Relaxed structures from a DFT study of In on Te's site in free-standing monolayer 2H-MoTe2

They can include metastable forms and reference structures, such as a clean host or a free molecule. Learned potentials proposed many of the starting structures, and made any amorphous part.

A slab (InMo36Te71, net moment 1 μB), relaxed in HSE06:
108
Lattice="21.0747 0 0 -10.5374 18.2512 0 0 0 20" pbc="T T F"
Te 3.523 2.031 8.197
Te 7.029 2.029 8.224
Te 14.047 2.029 8.224
Te 17.553 2.031 8.197
Te -1.764 5.121 8.158
Te 1.765 5.121 8.158
Te 8.78 5.066 8.231
Te 12.296 5.066 8.231
Te -3.517 8.129 8.212
Te 0.001 8.126 8.247
Te 3.518 8.129 8.212
Te 7.025 8.105 8.223
Te 10.538 8.102 8.247
Te 14.051 8.105 8.224
Te 8.78 11.141 8.22
Te 12.296 11.141 8.22
Te -5.265 11.151 8.242
Te -1.755 11.168 8.215
Te 1.757 11.168 8.215
Te 5.266 11.151 8.242
Te -7.01 14.173 8.212
Te -3.509 14.201 8.22
Te 0.001 14.206 8.244
Te 3.51 14.201 8.22
Te 7.011 14.173 8.212
Te -8.754 17.186 8.17
Te -1.757 17.243 8.228
Te 1.758 17.243 8.228
Te 8.755 17.186 8.17
Te 10.538 2.03 8.256
Te 5.257 5.064 8.265
Te 15.819 5.064 8.265
Te 10.538 14.187 8.256
Te -5.285 17.246 8.269
Te 5.286 17.246 8.269
Te 0.001 2.007 8.37
Mo 3.441 0.013 10.02
Mo 7.044 0.019 10.023
Mo 14.032 0.019 10.023
Mo 17.635 0.013 10.02
Mo 5.266 2.997 10.021
Mo 8.763 3.048 10.028
Mo 12.313 3.048 10.028
Mo 15.81 2.997 10.021
Mo 1.848 3.171 9.973
Mo 19.228 3.171 9.974
Mo -3.466 6.119 10.012
Mo 0.001 6.051 10
Mo 3.467 6.119 10.012
Mo 7.038 6.092 10.022
Mo 10.538 6.063 10.025
Mo 14.038 6.092 10.022
Mo 5.27 9.11 10.016
Mo 8.767 9.125 10.019
Mo 12.309 9.125 10.019
Mo 15.806 9.11 10.016
Mo -1.781 9.152 10.009
Mo 1.783 9.152 10.009
Mo 10.538 12.131 10.013
Mo -3.496 12.182 10.015
Mo 0.001 12.16 10.013
Mo 3.497 12.182 10.015
Mo 7.037 12.165 10.015
Mo 14.039 12.165 10.016
Mo -8.73 15.207 10.008
Mo -5.271 15.177 10.016
Mo -1.771 15.222 10.019
Mo 1.772 15.222 10.019
Mo 5.272 15.177 10.016
Mo 8.732 15.207 10.008
Mo 10.538 18.032 9.985
Mo 0.001 18.235 10.025
In 0.001 1.925 11.63
Te 3.484 2.035 11.818
Te 7.021 2.026 11.826
Te 10.538 2.028 11.798
Te 14.054 2.026 11.826
Te 17.592 2.035 11.818
Te -1.737 5.105 11.831
Te 1.738 5.105 11.831
Te 5.25 5.069 11.773
Te 8.777 5.07 11.819
Te 12.299 5.07 11.819
Te 15.826 5.069 11.773
Te -3.509 8.127 11.812
Te 0.001 8.12 11.762
Te 3.511 8.127 11.812
Te 7.022 8.11 11.814
Te 10.538 8.108 11.794
Te 14.053 8.11 11.815
Te 8.781 11.145 11.811
Te 12.295 11.145 11.811
Te -5.264 11.152 11.789
Te -1.754 11.163 11.809
Te 1.756 11.163 11.809
Te 5.265 11.152 11.789
Te -7.015 14.177 11.816
Te -3.511 14.198 11.814
Te 0.001 14.2 11.791
Te 3.513 14.198 11.814
Te 7.016 14.177 11.816
Te 10.538 14.187 11.762
Te -8.774 17.193 11.842
Te -5.287 17.241 11.77
Te -1.759 17.238 11.818
Te 1.76 17.238 11.818
Te 5.288 17.241 11.77
Te 8.775 17.193 11.842

A slab (InMo36Te71, net moment 1 μB), relaxed in HSE06:
108
Lattice="21.0747 0 0 -10.5374 18.2512 0 0 0 20" pbc="T T F"
Te -0.008 2.032 8.036
Te 3.523 2.03 8.05
Te 17.536 2.024 8.022
Te -1.766 5.095 8.022
Te 1.767 5.079 8.041
Te -8.777 17.227 8.05
Te 8.779 17.223 8.041
Te 7.03 2.029 8.087
Te 10.536 2.029 8.102
Te 14.038 2.028 8.083
Te 5.268 5.072 8.099
Te 8.78 5.071 8.1
Te 12.289 5.072 8.095
Te 15.805 5.07 8.097
Te -3.519 8.122 8.083
Te 0.002 8.109 8.1
Te 3.517 8.113 8.094
Te 7.026 8.113 8.1
Te 10.535 8.113 8.107
Te 14.046 8.115 8.095
Te -5.27 11.154 8.102
Te -1.755 11.156 8.091
Te 1.759 11.155 8.094
Te 5.27 11.153 8.108
Te 8.78 11.152 8.1
Te 12.292 11.154 8.1
Te -7.023 14.19 8.087
Te -3.51 14.194 8.092
Te 0.002 14.194 8.101
Te 3.513 14.193 8.094
Te 7.027 14.191 8.094
Te 10.536 14.195 8.099
Te -5.266 17.236 8.089
Te -1.754 17.236 8.092
Te 1.755 17.235 8.091
Te 5.272 17.237 8.1
Mo 21.063 0.007 9.804
Mo 1.744 3.05 9.804
Mo 19.289 3.058 9.773
Mo 3.498 0.008 9.857
Mo 7.028 0.003 9.876
Mo 14.043 0.009 9.876
Mo 17.601 0.017 9.856
Mo 5.265 3.032 9.868
Mo 8.775 3.043 9.885
Mo 12.299 3.045 9.883
Mo 15.812 3.021 9.861
Mo 0.005 6.042 9.856
Mo -3.491 6.089 9.861
Mo 3.493 6.076 9.873
Mo 7.025 6.087 9.886
Mo 10.537 6.08 9.889
Mo 14.043 6.088 9.88
Mo -1.767 9.127 9.876
Mo 1.764 9.127 9.88
Mo 5.269 9.118 9.889
Mo 8.777 9.128 9.892
Mo 12.296 9.128 9.889
Mo 15.806 9.12 9.883
Mo -7.029 12.172 9.885
Mo -3.507 12.169 9.883
Mo 0.001 12.161 9.884
Mo 3.507 12.17 9.887
Mo 7.032 12.171 9.889
Mo 10.535 12.165 9.886
Mo -8.775 15.217 9.868
Mo -5.27 15.205 9.876
Mo -1.759 15.211 9.882
Mo 1.763 15.212 9.883
Mo 5.271 15.202 9.88
Mo 8.778 15.231 9.873
Mo 0.002 18.246 9.883
Te 3.473 2.025 11.64
Te 17.605 2.03 11.642
Te -1.737 5.032 11.642
Te 15.819 5.062 11.641
Te -0.003 8.088 11.641
Te -5.281 17.244 11.65
Te -8.798 17.273 11.64
Te 5.287 17.251 11.641
Te 7.013 2.026 11.667
Te 10.538 2.027 11.667
Te 14.062 2.03 11.666
Te 1.729 5.035 11.659
Te 5.257 5.062 11.656
Te 8.777 5.068 11.675
Te 12.297 5.069 11.674
Te -3.508 8.1 11.666
Te 3.505 8.098 11.669
Te 7.023 8.109 11.68
Te 10.538 8.111 11.674
Te 14.052 8.109 11.674
Te -1.756 11.148 11.67
Te 1.755 11.149 11.674
Te -5.268 11.153 11.667
Te 5.268 11.154 11.67
Te 8.782 11.157 11.68
Te 12.294 11.158 11.675
Te -7.029 14.206 11.667
Te -3.515 14.197 11.669
Te 0.001 14.195 11.666
Te 3.516 14.199 11.674
Te 7.033 14.208 11.669
Te 10.539 14.209 11.656
Te -1.76 17.239 11.669
Te 1.761 17.24 11.67
Te 8.798 17.279 11.659
In 0.035 2.009 11.978

A slab (InMo36Te71, charge -1, net moment 2 μB), relaxed in HSE06:
108
Lattice="21.0747 0 0 -10.5374 18.2512 0 0 0 20" pbc="T T F"
Te -0.011 2.034 8.136
Te 3.545 2.008 8.106
Te 17.525 2.027 8.112
Te -1.775 5.105 8.11
Te 1.748 5.065 8.136
Te -8.748 17.217 8.106
Te 8.782 17.246 8.137
Te 7.035 2.022 8.16
Te 10.536 2.026 8.174
Te 14.035 2.027 8.159
Te 5.259 5.064 8.174
Te 8.775 5.069 8.173
Te 12.284 5.072 8.17
Te 15.797 5.075 8.165
Te -3.519 8.126 8.159
Te -0.002 8.11 8.17
Te 3.509 8.108 8.169
Te 7.019 8.111 8.179
Te 10.53 8.115 8.182
Te 14.043 8.119 8.17
Te -5.267 11.156 8.174
Te -1.751 11.156 8.165
Te 1.76 11.152 8.172
Te 5.27 11.153 8.185
Te 8.778 11.158 8.179
Te 12.291 11.159 8.173
Te -7.014 14.189 8.16
Te -3.498 14.187 8.162
Te 0.009 14.191 8.174
Te 3.516 14.193 8.173
Te 7.027 14.2 8.169
Te 10.538 14.206 8.173
Te -5.241 17.221 8.15
Te -1.742 17.229 8.163
Te 1.758 17.232 8.166
Te 5.271 17.24 8.171
Mo 17.566 0.033 9.936
Mo 1.79 2.992 9.872
Mo 5.265 3.017 9.938
Mo 15.797 3.031 9.935
Mo 19.257 3.082 9.867
Mo -3.507 6.097 9.934
Mo -0.028 6.066 9.935
Mo 3.492 6.077 9.945
Mo -1.763 9.133 9.95
Mo -8.761 15.224 9.938
Mo -5.253 15.198 9.945
Mo 8.777 15.23 9.945
Mo -10.475 18.244 9.872
Mo -7.006 18.239 9.922
Mo -3.495 18.244 9.945
Mo 14.041 0.003 9.95
Mo 8.777 3.04 9.957
Mo 12.292 3.044 9.956
Mo 7.02 6.08 9.959
Mo 10.53 6.081 9.961
Mo 14.038 6.091 9.952
Mo 1.758 9.125 9.956
Mo 5.261 9.118 9.965
Mo 8.773 9.13 9.966
Mo 12.292 9.133 9.961
Mo 15.803 9.127 9.956
Mo -7.025 12.172 9.956
Mo -3.503 12.168 9.955
Mo 0.003 12.162 9.959
Mo 3.509 12.17 9.963
Mo 7.028 12.178 9.965
Mo 10.538 12.173 9.959
Mo -1.75 15.206 9.954
Mo 1.763 15.21 9.959
Mo 5.271 15.208 9.956
Mo 0.005 18.243 9.956
Te 3.482 1.997 11.721
Te 7.015 2.019 11.734
Te 10.536 2.025 11.739
Te 14.056 2.03 11.737
Te 17.586 2.047 11.724
Te -1.76 5.043 11.726
Te 1.721 5.005 11.705
Te 5.247 5.049 11.725
Te 8.772 5.064 11.747
Te 12.292 5.07 11.744
Te 15.811 5.067 11.715
Te -3.511 8.106 11.737
Te -0.007 8.093 11.723
Te 3.498 8.091 11.745
Te 7.017 8.105 11.75
Te 10.534 8.113 11.745
Te 14.049 8.113 11.744
Te -1.754 11.149 11.745
Te 1.756 11.147 11.748
Te -5.266 11.156 11.739
Te 5.268 11.154 11.746
Te 8.783 11.163 11.75
Te 12.294 11.163 11.747
Te -7.022 14.208 11.734
Te -3.506 14.193 11.741
Te 0.005 14.193 11.742
Te 3.519 14.2 11.748
Te 7.036 14.217 11.745
Te 10.545 14.224 11.725
Te -5.261 17.233 11.721
Te -1.751 17.233 11.741
Te 1.762 17.238 11.745
Te -8.769 17.277 11.722
Te 5.283 17.253 11.724
Te 8.821 17.299 11.706
In -0.056 2.058 11.894

A slab (InMo36Te71, charge -2, net moment 1 μB), relaxed in HSE06:
108
Lattice="21.0747 0 0 -10.5374 18.2512 0 0 0 20" pbc="T T F"
Te 3.63 1.986 8.128
Te 17.446 1.986 8.129
Te 7.081 2.004 8.209
Te 13.995 2.004 8.209
Te -1.768 5.119 8.212
Te 1.769 5.118 8.213
Te 8.786 5.066 8.237
Te 12.29 5.066 8.237
Te -3.516 8.133 8.229
Te 3.518 8.132 8.229
Te 7.023 8.111 8.242
Te 14.053 8.111 8.242
Te 0.001 8.158 8.227
Te -1.757 11.163 8.236
Te 1.758 11.163 8.236
Te 8.782 11.158 8.241
Te 12.294 11.158 8.241
Te -7.006 14.181 8.219
Te -3.501 14.187 8.228
Te 3.503 14.187 8.228
Te 7.007 14.182 8.22
Te -8.739 17.217 8.181
Te -1.743 17.217 8.224
Te 1.744 17.217 8.225
Te 8.741 17.218 8.182
Te 10.538 2.011 8.252
Te 5.271 5.044 8.279
Te 15.806 5.045 8.279
Te 10.538 8.114 8.265
Te -5.268 11.156 8.26
Te 5.27 11.156 8.261
Te 0.001 14.19 8.25
Te 10.538 14.224 8.286
Te -5.255 17.226 8.273
Te 5.256 17.225 8.272
Te -0.001 2.082 8.472
Mo 3.497 0.033 10.011
Mo 7.083 0.003 10.021
Mo 13.994 0.003 10.021
Mo 17.578 0.033 10.011
Mo 5.334 2.944 10.012
Mo 15.741 2.944 10.012
Mo 8.785 3.036 10.027
Mo 12.291 3.036 10.027
Mo 2.092 3.1 9.981
Mo 18.982 3.102 9.981
Mo -3.495 6.132 10.018
Mo 3.496 6.131 10.018
Mo 7.051 6.088 10.028
Mo 10.538 6.065 10.031
Mo 14.025 6.088 10.028
Mo 0 6.159 10.013
Mo -5.267 9.12 10.032
Mo 5.268 9.12 10.032
Mo 8.766 9.137 10.033
Mo 12.31 9.137 10.033
Mo -1.766 9.152 10.026
Mo 1.767 9.151 10.026
Mo -3.496 12.181 10.03
Mo 0.001 12.161 10.029
Mo 3.497 12.181 10.03
Mo 7.037 12.181 10.032
Mo 10.538 12.152 10.03
Mo 14.039 12.181 10.032
Mo -8.701 15.235 10.017
Mo -5.255 15.16 10.025
Mo -1.763 15.207 10.027
Mo 1.765 15.207 10.027
Mo 5.256 15.16 10.025
Mo 8.703 15.236 10.018
Mo 10.539 18.041 9.975
Mo 0.001 18.213 10.026
In -0.001 2.117 11.441
Te 7.066 2.004 11.832
Te 10.538 2.01 11.801
Te 14.009 2.004 11.832
Te 5.263 5.038 11.761
Te 15.813 5.039 11.761
Te -1.743 5.078 11.801
Te 1.744 5.077 11.8
Te 8.783 5.062 11.82
Te 12.293 5.062 11.82
Te -3.508 8.118 11.824
Te 0.001 8.145 11.814
Te 3.509 8.118 11.824
Te 7.021 8.106 11.821
Te 10.538 8.111 11.801
Te 14.055 8.106 11.821
Te -5.267 11.157 11.804
Te -1.755 11.159 11.821
Te 1.757 11.159 11.821
Te 5.268 11.157 11.804
Te 8.783 11.161 11.824
Te 12.293 11.161 11.824
Te -7.012 14.196 11.832
Te -3.504 14.192 11.827
Te 0.001 14.192 11.805
Te 3.505 14.192 11.827
Te 7.013 14.196 11.832
Te 10.538 14.236 11.758
Te -5.262 17.234 11.762
Te -1.747 17.22 11.825
Te 1.748 17.22 11.825
Te 5.263 17.233 11.763
Te -8.771 17.257 11.825
Te 8.773 17.258 11.824
Te 3.592 2.003 11.871
Te 17.484 2.004 11.872

A slab (InMo36Te71, charge +1), relaxed in rev-vdW-DF2:
108
Lattice="21.2289 0 0 -10.6145 18.3848 0 0 0 20" pbc="T T F"
Te -0.001 2.042 7.566
Te 10.614 2.049 7.828
Te 3.515 2.074 7.755
Te 7.072 2.053 7.812
Te 14.155 2.053 7.811
Te 17.712 2.074 7.755
Te -1.786 5.072 7.754
Te 1.785 5.072 7.755
Te 5.312 5.109 7.808
Te 8.847 5.11 7.83
Te 12.381 5.11 7.831
Te 15.916 5.11 7.808
Te -3.547 8.162 7.811
Te -0.001 8.16 7.798
Te 3.546 8.162 7.811
Te 7.08 8.17 7.831
Te 10.614 8.17 7.834
Te 14.148 8.17 7.83
Te -5.314 11.231 7.828
Te -1.774 11.229 7.818
Te 1.772 11.229 7.818
Te 5.313 11.232 7.828
Te 8.847 11.231 7.83
Te 12.381 11.231 7.831
Te -7.089 14.296 7.812
Te -3.546 14.299 7.818
Te -0.001 14.299 7.82
Te 3.545 14.299 7.818
Te 7.087 14.296 7.812
Te 10.614 14.293 7.808
Te -8.885 17.366 7.756
Te -5.318 17.369 7.799
Te -1.773 17.369 7.818
Te 1.771 17.369 7.818
Te 5.316 17.369 7.799
Te 8.883 17.366 7.755
Mo -0.001 0.161 9.498
Mo -1.63 2.984 9.497
Mo 1.629 2.984 9.497
Mo 3.478 0.034 9.561
Mo 7.056 0.012 9.618
Mo 10.613 0.004 9.631
Mo 14.171 0.013 9.618
Mo 17.749 0.034 9.561
Mo 5.272 3.065 9.607
Mo 8.834 3.066 9.637
Mo 12.393 3.066 9.637
Mo 15.954 3.065 9.607
Mo -0.001 6.06 9.56
Mo 3.523 6.098 9.607
Mo 7.07 6.124 9.638
Mo 10.614 6.129 9.647
Mo 14.158 6.124 9.638
Mo 17.706 6.098 9.607
Mo -1.771 9.169 9.617
Mo 1.77 9.169 9.617
Mo 5.303 9.182 9.637
Mo 8.846 9.191 9.646
Mo 12.382 9.191 9.646
Mo 15.924 9.182 9.637
Mo -0.001 12.248 9.626
Mo -3.542 12.254 9.631
Mo 3.541 12.254 9.631
Mo 7.083 12.264 9.637
Mo 10.614 12.263 9.638
Mo 14.145 12.264 9.637
Mo -5.329 15.331 9.618
Mo -1.778 15.325 9.627
Mo 1.776 15.325 9.626
Mo 5.327 15.331 9.618
Mo 8.863 15.349 9.608
Mo 12.364 15.348 9.608
Te 3.414 2.048 11.366
Te 7.039 2.046 11.432
Te 10.614 2.043 11.444
Te 14.188 2.046 11.432
Te 17.812 2.048 11.366
Te -1.712 4.998 11.366
Te 1.712 4.998 11.366
Te 5.287 5.095 11.434
Te 15.941 5.095 11.434
Te -3.524 8.137 11.432
Te -0.001 8.106 11.4
Te 3.522 8.137 11.432
Te -5.308 11.234 11.444
Te -1.769 11.217 11.432
Te 1.768 11.217 11.432
Te 5.307 11.235 11.444
Te -7.098 14.328 11.433
Te -3.554 14.309 11.432
Te -0.001 14.299 11.433
Te 3.553 14.309 11.432
Te 7.097 14.329 11.432
Te 10.614 14.322 11.434
Te -5.365 17.396 11.401
Te -1.786 17.371 11.433
Te 1.784 17.371 11.432
Te 5.363 17.396 11.4
Te -8.912 17.466 11.366
Te 8.911 17.467 11.366
Te 8.838 5.103 11.454
Te 12.389 5.103 11.453
Te 7.07 8.167 11.453
Te 10.614 8.171 11.461
Te 14.158 8.167 11.453
Te 8.845 11.242 11.453
Te 12.382 11.242 11.453
In 0.001 2.043 12.434

A slab (InMo36Te71, net moment 3 μB), relaxed in rev-vdW-DF2:
108
Lattice="21.2289 0 0 -10.6145 18.3848 0 0 0 20" pbc="T T F"
Te 0.002 2.044 8.037
Te 3.546 2.049 8.047
Te 17.686 2.049 8.049
Te -1.777 5.112 8.047
Te 1.778 5.113 8.047
Te -8.847 17.353 8.047
Te 8.848 17.353 8.048
Te 7.079 2.045 8.092
Te 10.615 2.043 8.107
Te 14.151 2.044 8.093
Te 5.306 5.107 8.1
Te 8.847 5.107 8.102
Te 12.384 5.106 8.102
Te 15.924 5.105 8.1
Te -3.541 8.173 8.092
Te 0 8.167 8.101
Te 3.542 8.174 8.093
Te 7.077 8.171 8.102
Te 10.614 8.17 8.109
Te 14.152 8.17 8.102
Te -5.309 11.234 8.107
Te -1.77 11.237 8.097
Te 1.77 11.238 8.097
Te 5.308 11.235 8.108
Te 8.845 11.234 8.103
Te 12.383 11.233 8.103
Te -7.077 14.294 8.093
Te -3.539 14.299 8.097
Te 0 14.301 8.105
Te 3.539 14.3 8.098
Te 7.077 14.295 8.095
Te 10.614 14.3 8.102
Te -5.315 17.367 8.102
Te -1.77 17.364 8.097
Te 1.77 17.364 8.098
Te 5.316 17.367 8.102
Mo 0.001 0.009 9.828
Mo -1.759 3.062 9.829
Mo 1.763 3.063 9.827
Mo 3.499 0.023 9.882
Mo 7.077 0.007 9.904
Mo 14.153 0.006 9.905
Mo 17.731 0.022 9.883
Mo 5.294 3.051 9.895
Mo 8.838 3.066 9.912
Mo 12.391 3.065 9.912
Mo 15.937 3.05 9.895
Mo -3.519 6.124 9.895
Mo 0.001 6.087 9.882
Mo 3.52 6.125 9.895
Mo 7.078 6.129 9.91
Mo 10.615 6.124 9.915
Mo 14.152 6.127 9.91
Mo -1.776 9.192 9.904
Mo 1.776 9.193 9.904
Mo 5.306 9.186 9.913
Mo 8.843 9.193 9.916
Mo 12.387 9.192 9.915
Mo 15.923 9.185 9.912
Mo -3.535 12.259 9.911
Mo 0 12.252 9.91
Mo 3.535 12.26 9.912
Mo 7.081 12.261 9.914
Mo 10.614 12.254 9.912
Mo 14.147 12.26 9.913
Mo -8.84 15.339 9.896
Mo -5.314 15.316 9.904
Mo -1.775 15.325 9.91
Mo 1.775 15.324 9.91
Mo 5.313 15.317 9.906
Mo 8.841 15.339 9.897
Mo 0 18.38 9.911
Te 3.488 2.046 11.697
Te 7.06 2.044 11.717
Te 10.615 2.042 11.717
Te 14.17 2.044 11.717
Te 17.743 2.046 11.697
Te -1.745 5.066 11.697
Te 1.746 5.066 11.697
Te 5.295 5.1 11.703
Te 8.842 5.105 11.725
Te 12.388 5.104 11.724
Te 15.936 5.099 11.703
Te 0 8.146 11.692
Te -3.531 8.157 11.717
Te 3.531 8.158 11.717
Te 7.073 8.168 11.725
Te 10.615 8.17 11.723
Te 14.156 8.167 11.725
Te -5.307 11.234 11.717
Te -1.769 11.23 11.72
Te 1.768 11.231 11.72
Te 5.306 11.235 11.718
Te 8.846 11.238 11.726
Te 12.383 11.238 11.725
Te -7.085 14.311 11.717
Te -3.544 14.304 11.72
Te -0.001 14.301 11.715
Te 3.544 14.304 11.721
Te 7.085 14.312 11.718
Te 10.615 14.313 11.704
Te -8.872 17.406 11.698
Te -5.333 17.378 11.692
Te -1.776 17.367 11.72
Te 1.776 17.367 11.72
Te 5.333 17.378 11.694
Te 8.873 17.406 11.698
In 0.004 2.042 11.963

A slab (InMo36Te71, charge -1), relaxed in rev-vdW-DF2:
108
Lattice="21.2289 0 0 -10.6145 18.3848 0 0 0 20" pbc="T T F"
Te 3.584 2.031 8.155
Te 7.096 2.038 8.191
Te 10.614 2.04 8.22
Te 14.131 2.038 8.189
Te 17.643 2.03 8.152
Te 5.298 5.102 8.238
Te 8.845 5.107 8.207
Te 12.383 5.107 8.206
Te 15.931 5.103 8.236
Te -1.781 5.157 8.152
Te 1.782 5.156 8.154
Te -3.544 8.194 8.189
Te 0 8.175 8.228
Te 3.544 8.192 8.191
Te 7.075 8.172 8.207
Te 10.614 8.172 8.225
Te 14.153 8.173 8.205
Te -5.306 11.238 8.22
Te -1.768 11.244 8.197
Te 1.767 11.243 8.197
Te 5.304 11.237 8.221
Te 8.844 11.236 8.207
Te 12.384 11.237 8.207
Te -7.062 14.286 8.191
Te -3.533 14.299 8.198
Te -0.001 14.3 8.214
Te 3.531 14.298 8.197
Te 7.061 14.285 8.19
Te 10.614 14.311 8.237
Te -8.811 17.33 8.155
Te 8.81 17.33 8.154
Te -5.306 17.364 8.23
Te -1.765 17.36 8.198
Te 1.763 17.359 8.197
Te 5.305 17.363 8.229
Te 0 2.044 8.393
Mo 3.51 0.017 10.01
Mo 7.106 0.011 10.014
Mo 14.122 0.011 10.013
Mo 17.718 0.017 10.008
Mo 5.326 3.011 10.01
Mo 15.902 3.01 10.007
Mo 8.837 3.067 10.02
Mo 12.391 3.067 10.019
Mo 1.952 3.172 9.977
Mo 19.275 3.172 9.975
Mo 0 6.099 10.008
Mo 7.09 6.137 10.019
Mo 10.614 6.115 10.022
Mo 14.138 6.138 10.017
Mo -3.5 6.175 10.007
Mo 3.5 6.174 10.01
Mo -5.305 9.186 10.019
Mo -1.793 9.215 10.012
Mo 1.792 9.215 10.013
Mo 5.304 9.185 10.02
Mo 8.833 9.2 10.022
Mo 12.395 9.2 10.021
Mo 0 12.25 10.015
Mo 10.614 12.24 10.019
Mo -7.082 12.264 10.02
Mo -3.522 12.267 10.016
Mo 3.521 12.267 10.017
Mo 7.081 12.263 10.02
Mo -8.789 15.332 10.01
Mo -5.302 15.291 10.014
Mo -1.777 15.326 10.015
Mo 1.775 15.326 10.015
Mo 5.3 15.29 10.013
Mo 8.787 15.332 10.009
Mo 10.614 18.175 9.978
Mo -0.001 18.367 10.016
In -0.002 2.046 11.532
Te 3.547 2.038 11.848
Te 7.086 2.036 11.84
Te 10.615 2.038 11.816
Te 14.143 2.036 11.838
Te 17.68 2.038 11.846
Te -1.769 5.121 11.846
Te 1.767 5.121 11.847
Te 5.291 5.098 11.787
Te 8.843 5.105 11.834
Te 12.387 5.105 11.833
Te 15.939 5.098 11.784
Te -3.536 8.185 11.838
Te -0.001 8.172 11.791
Te 3.535 8.184 11.84
Te 7.073 8.17 11.835
Te 10.615 8.171 11.818
Te 14.156 8.17 11.833
Te -5.303 11.239 11.816
Te -1.767 11.241 11.832
Te 1.765 11.241 11.833
Te 5.302 11.239 11.817
Te 8.844 11.239 11.834
Te 12.384 11.239 11.834
Te -7.066 14.296 11.84
Te -3.534 14.3 11.833
Te -0.001 14.3 11.815
Te 3.532 14.3 11.833
Te 7.064 14.296 11.839
Te 10.613 14.319 11.787
Te -8.836 17.359 11.848
Te -5.309 17.365 11.792
Te -1.767 17.36 11.833
Te 1.766 17.36 11.833
Te 5.307 17.365 11.79
Te 8.834 17.359 11.847

A slab (InMo36Te71, charge -2, net moment 1 μB), relaxed in rev-vdW-DF2:
108
Lattice="21.2289 0 0 -10.6145 18.3848 0 0 0 20" pbc="T T F"
Te 0.001 2.042 8.217
Te 3.561 2.027 8.157
Te 7.083 2.036 8.194
Te 10.614 2.038 8.208
Te 14.145 2.034 8.195
Te 17.666 2.026 8.156
Te -1.766 5.135 8.16
Te 1.768 5.14 8.156
Te 5.298 5.102 8.202
Te 8.844 5.103 8.207
Te 12.387 5.102 8.207
Te 15.932 5.1 8.201
Te -3.534 8.181 8.193
Te 0.001 8.188 8.191
Te 3.537 8.183 8.195
Te 7.073 8.17 8.207
Te 10.616 8.169 8.214
Te 14.159 8.169 8.207
Te -5.303 11.237 8.208
Te -1.767 11.245 8.198
Te 1.767 11.245 8.197
Te 5.304 11.237 8.208
Te 8.844 11.237 8.207
Te 12.387 11.237 8.207
Te -7.066 14.295 8.194
Te -3.531 14.298 8.197
Te -0.001 14.301 8.202
Te 3.53 14.297 8.198
Te 7.066 14.295 8.194
Te 10.614 14.309 8.203
Te -8.818 17.348 8.154
Te -5.296 17.356 8.192
Te -1.765 17.358 8.197
Te 1.763 17.357 8.197
Te 5.295 17.355 8.192
Te 8.818 17.35 8.158
Mo 1.825 3.101 9.933
Mo 19.404 3.092 9.936
Mo 10.618 18.318 9.932
Mo 5.309 3.042 9.993
Mo 15.921 3.041 9.994
Mo 8.843 3.057 10.012
Mo 12.386 3.057 10.012
Mo -3.52 6.142 9.993
Mo 0.002 6.146 9.99
Mo 3.519 6.143 9.993
Mo 7.074 6.126 10.009
Mo 10.616 6.121 10.016
Mo 14.157 6.124 10.009
Mo -5.298 9.193 10.012
Mo -1.768 9.209 10.004
Mo 1.769 9.21 10.004
Mo 5.303 9.194 10.013
Mo 8.842 9.193 10.016
Mo 12.39 9.194 10.016
Mo -7.071 12.261 10.013
Mo -3.53 12.263 10.011
Mo 0 12.262 10.01
Mo 3.53 12.262 10.012
Mo 7.073 12.26 10.013
Mo 10.616 12.258 10.009
Mo -8.824 15.33 9.993
Mo -5.295 15.313 10.004
Mo -1.768 15.32 10.01
Mo 1.765 15.32 10.01
Mo 5.295 15.312 10.004
Mo 8.823 15.33 9.993
Mo -7.067 18.377 9.989
Mo -3.526 18.378 10.004
Mo -0.001 18.374 10.011
Mo 3.525 18.376 10.004
Mo 7.062 18.38 9.99
In 0.003 2.041 11.846
Te 3.497 2.037 11.797
Te 7.063 2.035 11.815
Te 10.614 2.036 11.817
Te 14.165 2.034 11.815
Te 17.729 2.036 11.801
Te -1.743 5.076 11.797
Te 1.744 5.078 11.799
Te 5.283 5.093 11.795
Te 8.838 5.101 11.819
Te 12.393 5.1 11.82
Te 15.948 5.092 11.796
Te -3.524 8.164 11.815
Te 0.001 8.172 11.804
Te 3.525 8.166 11.815
Te 7.069 8.166 11.82
Te 10.617 8.169 11.82
Te 14.163 8.165 11.819
Te -5.302 11.238 11.818
Te -1.767 11.238 11.82
Te 1.767 11.239 11.821
Te 5.303 11.238 11.818
Te 8.846 11.243 11.82
Te 12.385 11.243 11.82
Te -7.076 14.314 11.815
Te -3.537 14.302 11.821
Te -0.001 14.301 11.82
Te 3.535 14.301 11.821
Te 7.076 14.313 11.816
Te 10.614 14.327 11.794
Te -8.86 17.4 11.8
Te -5.31 17.365 11.802
Te -1.771 17.361 11.821
Te 1.768 17.36 11.821
Te 5.309 17.363 11.803
Te 8.86 17.402 11.797
